Relaxed structures: P-3m1 Ge2Sb2Te5(0001) on P-1 HfZrO4(001) [baddeleyite (001)]

5 cells of Ge2Sb2Te5(0001) on 3 of HfZrO4(001), with [1-100] along [110]; the film is strained by +3.1% and −0.8% in the plane and −0.8% along its normal. The learned potential PET-MAD placed the film on the substrate, for up to three pairs of terminations. DFT then relaxed up to 6 Å on each side of the interface, with the rest of the substrate held and the rest of the film rigid, and the same atoms of each slab alone.

The interface (20 Ge, 24 Hf, 96 O, 20 Sb, 50 Te and 24 Zr atoms), relaxed in r2SCAN+rVV10:
234
Lattice="5.1307 5.1936 0 -10.224 5.1936 0 0 0 67.2" pbc="T T F"
O -2.308 3.72 6.626
O 2.811 3.72 6.626
O -2.295 8.914 6.626
O -0.012 1.075 6.969
O -5.118 6.268 6.969
O 0 6.268 6.969
Zr -8.667 5.01 7.522
Zr -3.549 5.01 7.522
Zr 1.569 5.01 7.522
Hf -1.179 2.48 7.803
Hf -6.285 7.673 7.803
Hf -1.166 7.673 7.803
O -4.761 3.677 8.285
O 0.357 3.677 8.285
O -4.749 8.871 8.285
O -7.862 6.55 8.692
O -2.744 6.55 8.692
O 2.374 6.55 8.692
O -7.486 3.999 9.196
O -2.368 3.999 9.196
O 2.75 3.999 9.196
O -0.429 1.725 9.732
O -5.535 6.919 9.732
O -0.416 6.919 9.732
Hf -3.852 2.856 10.107
Hf 1.266 2.856 10.107
Hf -3.84 8.049 10.107
Zr -6.717 5.453 10.489
Zr -1.599 5.453 10.489
Zr 3.519 5.453 10.489
O -5.051 4.308 10.853
O 0.067 4.308 10.853
O -5.039 9.502 10.853
O -8.306 6.553 11.448
O -3.188 6.553 11.448
O 1.931 6.553 11.448
O -2.725 3.861 11.758
O 2.393 3.861 11.758
O -2.712 9.055 11.758
O -0.902 0.894 12.444
O -6.008 6.088 12.444
O -0.889 6.088 12.444
Zr -9.398 4.999 12.719
Zr -4.28 4.999 12.719
Zr 0.838 4.999 12.719
Hf -2.07 2.41 13.147
Hf -7.176 7.604 13.147
Hf -2.058 7.604 13.147
O -5.461 3.48 13.424
O -0.343 3.48 13.424
O -5.449 8.674 13.424
O -8.741 6.489 14.128
O -3.622 6.489 14.128
O 1.496 6.489 14.128
O -3.139 3.943 14.344
O 1.979 3.943 14.344
O -3.127 9.136 14.344
O -1.313 1.758 15.047
O -6.419 6.952 15.047
O -1.3 6.952 15.047
Hf -4.704 2.828 15.324
Hf 0.415 2.828 15.324
Hf -4.691 8.021 15.324
Zr -7.6 5.433 15.752
Zr -2.482 5.433 15.752
Zr 2.637 5.433 15.752
O -5.872 4.344 16.027
O -0.754 4.344 16.027
O -5.86 9.538 16.027
O 1.045 1.368 16.74
O -4.061 6.561 16.74
O 1.057 6.561 16.74
O -3.563 3.859 16.956
O 1.555 3.859 16.956
O -3.55 9.053 16.956
O -6.87 6.077 17.668
O -1.752 6.077 17.668
O 3.367 6.077 17.668
Zr -5.142 4.988 17.943
Zr -0.024 4.988 17.943
Zr -5.13 10.182 17.943
Hf -2.933 2.399 18.371
Hf 2.185 2.399 18.371
Hf -2.92 7.593 18.371
O -6.324 3.469 18.648
O -1.205 3.469 18.648
O -6.311 8.663 18.648
O 0.621 1.284 19.352
O -4.485 6.478 19.352
O 0.633 6.478 19.352
O -4.002 3.932 19.568
O 1.117 3.932 19.568
O -3.989 9.125 19.568
O -2.175 1.747 20.271
O -7.281 6.941 20.271
O -2.163 6.941 20.271
Hf -0.448 2.817 20.548
Hf -5.554 8.01 20.548
Hf -0.435 8.01 20.548
Zr -8.462 5.421 20.976
Zr -3.344 5.422 20.976
Zr 1.774 5.422 20.976
O -6.735 4.333 21.251
O -1.617 4.333 21.251
O 3.502 4.333 21.251
O 0.199 1.362 21.945
O -4.906 6.557 21.94
O 0.214 6.557 21.942
O -4.431 3.864 22.241
O 0.685 3.861 22.248
O -4.417 9.058 22.23
O -7.711 6.088 22.87
O -2.582 6.097 22.85
O 2.533 6.094 22.86
Zr -6.021 4.969 23.196
Zr -0.902 4.973 23.201
Zr 4.215 4.968 23.196
Hf -3.79 2.367 23.59
Hf 1.323 2.364 23.599
Hf -3.773 7.568 23.574
O -2.076 3.483 23.927
O 3.046 3.46 23.907
O -2.053 8.664 23.915
O -0.171 1.226 24.514
O -5.261 6.424 24.498
O -0.144 6.42 24.51
O -4.873 3.89 24.99
O 0.254 3.884 25.003
O -4.849 9.079 24.953
O -2.911 1.582 25.426
O -2.874 6.762 25.402
O -8.029 6.773 25.466
Hf -6.444 7.96 25.831
Hf -1.361 2.779 25.861
Hf -1.335 7.966 25.852
Zr -9.261 5.419 26.206
Zr -4.09 5.448 26.178
Zr 1.034 5.423 26.211
O 2.718 4.236 26.637
O -7.611 4.193 26.66
O -2.488 4.212 26.677
O -5.3 6.803 27.041
O -0.274 1.572 27.065
O -0.216 6.759 27.061
Te 0.991 3.35 29.167
Te -3.022 2.1 29.316
Te -2.114 6.254 29.331
Te -5.044 9.322 29.284
Te -6.055 5.055 29.365
Sb 2.799 4.849 30.891
Sb -1.208 3.76 30.98
Sb -4.348 6.759 31.029
Sb -0.237 7.87 30.992
Sb -8.423 5.711 31.052
Te -0.597 1.491 32.969
Te -3.697 4.577 33.012
Te 0.442 5.591 33.037
Te -6.777 7.724 33.027
Te -2.668 8.758 32.972
Ge -2.87 2.042 34.667
Ge 1.227 3.08 34.667
Ge -5.933 5.158 34.667
Ge -1.836 6.196 34.667
Ge -4.9 9.312 34.667
Te -5.372 2.892 36.372
Te -1.275 3.93 36.372
Te 2.822 4.969 36.372
Te -8.436 6.008 36.372
Te -4.338 7.046 36.372
Ge -0.483 1.351 38.09
Ge -3.546 4.467 38.09
Ge 0.551 5.506 38.09
Ge -6.61 7.583 38.09
Ge -2.513 8.622 38.09
Te -2.966 2.187 39.739
Te 1.131 3.225 39.739
Te -6.029 5.303 39.739
Te -1.932 6.341 39.739
Te -4.995 9.458 39.739
Sb -5.273 2.804 41.747
Sb -1.176 3.843 41.747
Sb 2.921 4.882 41.747
Sb -8.336 5.92 41.747
Sb -4.239 6.959 41.747
Te -0.555 1.509 43.426
Te -3.618 4.625 43.426
Te 0.479 5.664 43.426
Te -6.682 7.741 43.426
Te -2.584 8.78 43.426
Te -2.977 2.126 46.501
Te 1.121 3.164 46.501
Te -6.04 5.242 46.501
Te -1.943 6.281 46.501
Te -5.006 9.397 46.501
Sb -5.296 2.746 48.187
Sb -1.199 3.785 48.187
Sb 2.898 4.824 48.187
Sb -8.36 5.862 48.187
Sb -4.263 6.901 48.187
Te -0.586 1.476 50.196
Te -3.65 4.592 50.196
Te 0.448 5.631 50.196
Te -6.713 7.708 50.196
Te -2.616 8.747 50.196
Ge -2.87 2.042 51.855
Ge 1.227 3.08 51.855
Ge -5.933 5.158 51.855
Ge -1.836 6.196 51.855
Ge -4.9 9.312 51.855
Te -5.372 2.892 53.56
Te -1.275 3.93 53.56
Te 2.822 4.969 53.56
Te -8.436 6.008 53.56
Te -4.338 7.046 53.56
Ge -0.483 1.351 55.278
Ge -3.546 4.467 55.278
Ge 0.551 5.506 55.278
Ge -6.61 7.583 55.278
Ge -2.513 8.622 55.278
Te -2.96 2.221 56.93
Te 1.137 3.26 56.93
Te -6.023 5.337 56.93
Te -1.926 6.376 56.93
Te -4.99 9.492 56.93
Sb -5.268 2.868 58.924
Sb -1.171 3.907 58.924
Sb 2.926 4.946 58.924
Sb -8.331 5.984 58.924
Sb -4.234 7.023 58.924
Te -0.547 1.6 60.606
Te -3.61 4.716 60.606
Te 0.487 5.755 60.606
Te -6.674 7.832 60.606
Te -2.577 8.871 60.606

The strained slab of P-3m1 Ge2Sb2Te5(0001) alone (20 Ge, 20 Sb and 50 Te atoms), relaxed in r2SCAN+rVV10:
90
Lattice="5.1307 5.1936 0 -10.224 5.1936 0 0 0 44.8" pbc="T T F"
Te -3.055 2.083 6.76
Te 1.042 3.121 6.76
Te -6.118 5.199 6.76
Te -2.021 6.238 6.76
Te -5.085 9.354 6.76
Sb -1.267 3.752 8.445
Sb 2.83 4.791 8.445
Sb -8.427 5.83 8.445
Sb -4.33 6.868 8.445
Sb -0.233 7.907 8.445
Te -0.648 1.463 10.445
Te -3.712 4.579 10.445
Te 0.385 5.618 10.445
Te -6.775 7.695 10.445
Te -2.678 8.734 10.445
Ge -2.911 2.05 12.101
Ge 1.187 3.089 12.101
Ge -5.974 5.167 12.101
Ge -1.877 6.205 12.101
Ge -4.94 9.321 12.101
Te -5.413 2.9 13.806
Te -1.316 3.939 13.806
Te 2.781 4.978 13.806
Te -8.476 6.017 13.806
Te -4.379 7.055 13.806
Ge -0.523 1.36 15.524
Ge -3.587 4.476 15.524
Ge 0.51 5.515 15.524
Ge -6.65 7.592 15.524
Ge -2.553 8.631 15.524
Te -3.006 2.196 17.173
Te 1.091 3.234 17.173
Te -6.07 5.312 17.173
Te -1.973 6.35 17.173
Te -5.036 9.466 17.173
Sb -5.314 2.813 19.181
Sb -1.217 3.852 19.181
Sb 2.881 4.89 19.181
Sb -8.377 5.929 19.181
Sb -4.28 6.968 19.181
Te -0.595 1.518 20.86
Te -3.659 4.634 20.86
Te 0.438 5.673 20.86
Te -6.722 7.75 20.86
Te -2.625 8.789 20.86
Te -3.017 2.135 23.935
Te 1.08 3.173 23.935
Te -6.081 5.251 23.935
Te -1.983 6.29 23.935
Te -5.047 9.406 23.935
Sb -5.337 2.755 25.62
Sb -1.24 3.794 25.62
Sb 2.857 4.833 25.62
Sb -8.4 5.871 25.62
Sb -4.303 6.91 25.62
Te -0.627 1.485 27.63
Te -3.69 4.601 27.63
Te 0.407 5.64 27.63
Te -6.753 7.717 27.63
Te -2.656 8.756 27.63
Ge -2.911 2.05 29.289
Ge 1.187 3.089 29.289
Ge -5.974 5.167 29.289
Ge -1.877 6.205 29.289
Ge -4.94 9.321 29.289
Te -5.413 2.9 30.994
Te -1.316 3.939 30.994
Te 2.781 4.978 30.994
Te -8.476 6.017 30.994
Te -4.379 7.055 30.994
Ge -0.523 1.36 32.712
Ge -3.587 4.476 32.712
Ge 0.51 5.515 32.712
Ge -6.65 7.592 32.712
Ge -2.553 8.631 32.712
Te -3 2.23 34.364
Te 1.097 3.269 34.364
Te -6.064 5.346 34.364
Te -1.967 6.385 34.364
Te -5.03 9.501 34.364
Sb -5.309 2.877 36.358
Sb -1.212 3.916 36.358
Sb 2.886 4.955 36.358
Sb -8.372 5.993 36.358
Sb -4.275 7.032 36.358
Te -0.587 1.609 38.04
Te -3.651 4.725 38.04
Te 0.446 5.764 38.04
Te -6.714 7.841 38.04
Te -2.617 8.88 38.04

The interface (20 Ge, 24 Hf, 96 O, 20 Sb, 50 Te and 24 Zr atoms), relaxed in r2SCAN+rVV10:
234
Lattice="5.1307 5.1936 0 -10.224 5.1936 0 0 0 67.2" pbc="T T F"
O -6.997 4.133 6.59
O -1.879 4.133 6.59
O 3.239 4.133 6.59
O 0.469 1.612 6.91
O -4.637 6.806 6.91
O 0.481 6.806 6.91
Hf -3.113 2.866 7.514
Hf 2.005 2.866 7.514
Hf -3.101 8.06 7.514
Zr -5.845 5.413 7.718
Zr -0.727 5.413 7.718
Zr 4.391 5.413 7.718
O -4.349 4.178 8.254
O 0.769 4.178 8.254
O -4.337 9.371 8.254
O -2.315 1.336 8.65
O -7.42 6.529 8.65
O -2.302 6.529 8.65
O -7.08 3.843 9.172
O -1.962 3.843 9.172
O 3.156 3.843 9.172
O -0.008 0.973 9.689
O -5.114 6.166 9.689
O 0.005 6.166 9.689
Zr -8.561 5.004 10.083
Zr -3.443 5.004 10.083
Zr 1.675 5.004 10.083
Hf -1.187 2.415 10.466
Hf -6.293 7.608 10.466
Hf -1.174 7.608 10.466
O -4.642 3.546 10.83
O 0.477 3.546 10.83
O -4.629 8.74 10.83
O -7.869 6.522 11.416
O -2.75 6.522 11.416
O 2.368 6.522 11.416
O -7.42 3.974 11.733
O -2.302 3.974 11.733
O 2.816 3.974 11.733
O -0.45 1.769 12.404
O -5.556 6.963 12.404
O -0.438 6.963 12.404
Hf -3.841 2.839 12.682
Hf 1.277 2.839 12.682
Hf -3.829 8.033 12.682
Zr -6.737 5.444 13.11
Zr -1.619 5.444 13.11
Zr 3.499 5.444 13.11
O -5.01 4.355 13.385
O 0.108 4.355 13.385
O -4.997 9.549 13.385
O -8.317 6.572 14.097
O -3.199 6.573 14.097
O 1.92 6.573 14.097
O -2.7 3.871 14.313
O 2.418 3.871 14.313
O -2.688 9.064 14.313
O -0.902 0.894 15.025
O -6.008 6.088 15.025
O -0.889 6.088 15.025
Zr -9.398 4.999 15.3
Zr -4.28 4.999 15.3
Zr 0.838 4.999 15.3
Hf -2.07 2.41 15.728
Hf -7.176 7.604 15.728
Hf -2.058 7.604 15.728
O -5.461 3.48 16.005
O -0.343 3.48 16.005
O -5.449 8.674 16.005
O -8.741 6.489 16.709
O -3.622 6.489 16.709
O 1.496 6.489 16.709
O -3.139 3.943 16.925
O 1.979 3.943 16.925
O -3.127 9.136 16.925
O -1.313 1.758 17.628
O -6.419 6.952 17.628
O -1.3 6.952 17.628
Hf -4.704 2.828 17.905
Hf 0.415 2.828 17.905
Hf -4.691 8.021 17.905
Zr -7.6 5.433 18.333
Zr -2.482 5.433 18.333
Zr 2.637 5.433 18.333
O -5.872 4.344 18.609
O -0.754 4.344 18.609
O -5.86 9.538 18.609
O 1.045 1.368 19.321
O -4.061 6.561 19.321
O 1.057 6.561 19.321
O -3.563 3.859 19.537
O 1.555 3.859 19.537
O -3.55 9.053 19.537
O -6.87 6.077 20.249
O -1.752 6.077 20.249
O 3.367 6.077 20.249
Zr -5.142 4.988 20.524
Zr -0.024 4.988 20.524
Zr -5.13 10.182 20.524
Hf -2.933 2.399 20.952
Hf 2.185 2.399 20.952
Hf -2.92 7.593 20.952
O -6.324 3.469 21.229
O -1.205 3.469 21.229
O -6.311 8.663 21.229
O 0.638 1.27 21.908
O -4.467 6.462 21.907
O 0.65 6.463 21.908
O -4.011 3.914 22.21
O 1.111 3.916 22.207
O -3.994 9.112 22.207
O -2.148 1.713 22.819
O -7.254 6.905 22.821
O -2.137 6.91 22.815
Hf -0.471 2.825 23.159
Hf -5.577 8.02 23.157
Hf -0.461 8.019 23.163
Zr -8.453 5.434 23.559
Zr -3.333 5.431 23.55
Zr 1.785 5.431 23.552
O -6.741 4.31 23.908
O -1.625 4.31 23.886
O 3.487 4.303 23.894
O 0.282 1.404 24.474
O -4.829 6.591 24.471
O 0.303 6.6 24.474
O -4.427 9.092 24.947
O -4.433 3.902 24.979
O 0.679 3.901 24.963
O -7.582 6.232 25.418
O -2.445 6.247 25.372
O 2.663 6.226 25.401
Zr -6.03 5.03 25.874
Zr -0.917 5.025 25.861
Zr 4.19 4.992 25.875
Hf -3.672 2.357 26.149
Hf 1.405 2.36 26.149
Hf -3.658 7.567 26.122
O -2.075 3.601 26.637
O 3.023 3.569 26.649
O -2.074 8.785 26.651
O 0.162 1.042 27.029
O -4.87 6.277 27.028
O 0.183 6.273 27.035
Te -2.03 5.959 29.336
Te -4.986 8.941 29.332
Te -3.006 1.802 29.357
Te 1.082 2.848 29.361
Te -6.082 4.835 29.437
Sb -1.259 3.435 31.033
Sb 2.871 4.416 31.032
Sb -4.298 6.505 31.035
Sb -0.21 7.546 31.035
Sb -8.401 5.399 31.069
Te -0.593 1.187 33.042
Te 0.485 5.29 33.046
Te -6.73 7.406 33.035
Te -3.631 4.251 33.058
Te -2.611 8.429 33.052
Ge -2.826 1.723 34.719
Ge 1.271 2.761 34.719
Ge -5.89 4.839 34.719
Ge -1.793 5.878 34.719
Ge -4.856 8.994 34.719
Te -1.231 3.612 36.425
Te 2.866 4.65 36.425
Te -8.392 5.689 36.425
Te -4.295 6.728 36.425
Te -0.198 7.766 36.425
Ge -0.439 1.032 38.142
Ge -3.503 4.148 38.142
Ge 0.595 5.187 38.142
Ge -6.566 7.265 38.142
Ge -2.469 8.303 38.142
Te -2.922 1.868 39.791
Te 1.175 2.906 39.791
Te -5.985 4.984 39.791
Te -1.888 6.023 39.791
Te -4.952 9.139 39.791
Sb -1.132 3.524 41.799
Sb 2.965 4.563 41.799
Sb -8.293 5.601 41.799
Sb -4.196 6.64 41.799
Sb -0.099 7.679 41.799
Te -0.511 1.19 43.478
Te -3.574 4.306 43.478
Te 0.523 5.345 43.478
Te -6.638 7.422 43.478
Te -2.541 8.461 43.478
Te -2.933 1.807 46.553
Te 1.164 2.846 46.553
Te -5.996 4.923 46.553
Te -1.899 5.962 46.553
Te -4.963 9.078 46.553
Sb -1.156 3.466 48.239
Sb 2.941 4.505 48.239
Sb -8.316 5.544 48.239
Sb -4.219 6.582 48.239
Sb -0.122 7.621 48.239
Te -0.542 1.157 50.249
Te -3.606 4.273 50.249
Te 0.491 5.312 50.249
Te -6.669 7.389 50.249
Te -2.572 8.428 50.249
Ge -2.826 1.723 51.907
Ge 1.271 2.761 51.907
Ge -5.89 4.839 51.907
Ge -1.793 5.878 51.907
Ge -4.856 8.994 51.907
Te -1.231 3.612 53.613
Te 2.866 4.65 53.613
Te -8.392 5.689 53.613
Te -4.295 6.728 53.613
Te -0.198 7.766 53.613
Ge -0.439 1.032 55.331
Ge -3.503 4.148 55.331
Ge 0.595 5.187 55.331
Ge -6.566 7.265 55.331
Ge -2.469 8.303 55.331
Te -2.916 1.902 56.983
Te 1.181 2.941 56.983
Te -5.98 5.019 56.983
Te -1.883 6.057 56.983
Te -4.946 9.173 56.983
Sb -1.127 3.588 58.977
Sb 2.97 4.627 58.977
Sb -8.288 5.665 58.977
Sb -4.191 6.704 58.977
Sb -0.094 7.743 58.977
Te -0.503 1.281 60.658
Te -3.567 4.397 60.658
Te 0.53 5.436 60.658
Te -6.63 7.513 60.658
Te -2.533 8.552 60.658
